Relaxed crystal structures

Ca6Mg2O (Fm-3m), relaxed in r2SCAN+rVV10:
{"group": "Fm-3m", "cell": {"a": 10.208}, "sites": [["Ca", "24e", 0.2405, 0, 0], ["Mg", "8c", 0.25, 0.25, 0.25], ["O", "4a", 0, 0, 0]]}

Ca2Mg3Al (R-3m), relaxed in r2SCAN+rVV10:
{"group": "R-3m", "cell": {"a": 6.03, "c": 14.861}, "sites": [["Ca", "6c", 0, 0, 0.3728], ["Mg", "9d", 0.5, 0, 0.5], ["Al", "3a", 0, 0, 0]]}

Mg (P63/mmc), relaxed in r2SCAN+rVV10:
{"group": "P6_3/mmc", "cell": {"a": 3.175, "c": 5.148}, "sites": [["Mg", "2c", "1/3", "2/3", 0.25]]}

Ca2MgCu2 (C2/c), relaxed in r2SCAN+rVV10:
{"group": "C2/c", "cell": {"a": 10.268, "b": 5.782, "c": 7.899, "beta": 103.58}, "sites": [["Ca", "8f", 0.1478, 0.1415, 0.1462], ["Mg", "4e", 0, 0.6245, 0.25], ["Cu", "8f", 0.147, 0.3498, 0.5032]]}

Ca2MgCu2 (P4/mbm), relaxed in r2SCAN+rVV10:
{"group": "P4/mbm", "cell": {"a": 7.462, "c": 4.093}, "sites": [["Ca", "4h", 0.1768, 0.6768, 0.5], ["Mg", "2a", 0, 0, 0], ["Cu", "4g", 0.3845, 0.8845, 0]]}

Ca6Mg2Cd (P42/mnm), relaxed in r2SCAN+rVV10:
{"group": "P4_2/mnm", "cell": {"a": 10.535, "c": 5.517}, "sites": [["Ca", "4f", 0.3793, 0.3793, 0], ["Ca", "8i", 0.0299, 0.3095, 0], ["Mg", "4g", 0.2965, 0.7035, 0], ["Cd", "2a", 0, 0, 0]]}

Ca6Mg2Cd (P-62m), relaxed in r2SCAN+rVV10:
{"group": "P-62m", "cell": {"a": 9.395, "c": 4.131}, "sites": [["Ca", "3f", 0.2573, 0, 0], ["Ca", "3g", 0.6067, 0, 0.5], ["Mg", "2c", "1/3", "2/3", 0], ["Cd", "1b", 0, 0, 0.5]]}

CaLaMg (P4/nmm), relaxed in r2SCAN+rVV10:
{"group": "P4/nmm", "origin": 2, "cell": {"a": 3.953, "c": 13.015}, "sites": [["Ca", "2c", 0.25, 0.25, 0.1053], ["La", "2c", 0.25, 0.25, 0.4084], ["Mg", "2c", 0.25, 0.25, 0.7443]]}

CaMgAl (Imma), relaxed in r2SCAN+rVV10:
{"group": "Imma", "cell": {"a": 5.896, "b": 5.93, "c": 8.284}, "sites": [["Ca", "4e", 0, 0.25, 0.6301], ["Mg", "4c", 0.25, 0.25, 0.25], ["Al", "4a", 0, 0, 0]]}

Ca (Fm-3m), relaxed in r2SCAN+rVV10:
{"group": "Fm-3m", "cell": {"a": 5.547}, "sites": [["Ca", "4a", 0, 0, 0]]}

Ca2MgAl (Fm-3m), relaxed in r2SCAN+rVV10:
{"group": "Fm-3m", "cell": {"a": 7.61}, "sites": [["Ca", "8c", 0.25, 0.25, 0.25], ["Mg", "4b", 0.5, 0.5, 0.5], ["Al", "4a", 0, 0, 0]]}

Ca2Mg3Al (P63/mmc), relaxed in r2SCAN+rVV10:
{"group": "P6_3/mmc", "cell": {"a": 6.103, "c": 9.618}, "sites": [["Ca", "4f", "1/3", "2/3", 0.0575], ["Mg", "6h", 0.8341, 0.6682, 0.25], ["Al", "2a", 0, 0, 0]]}
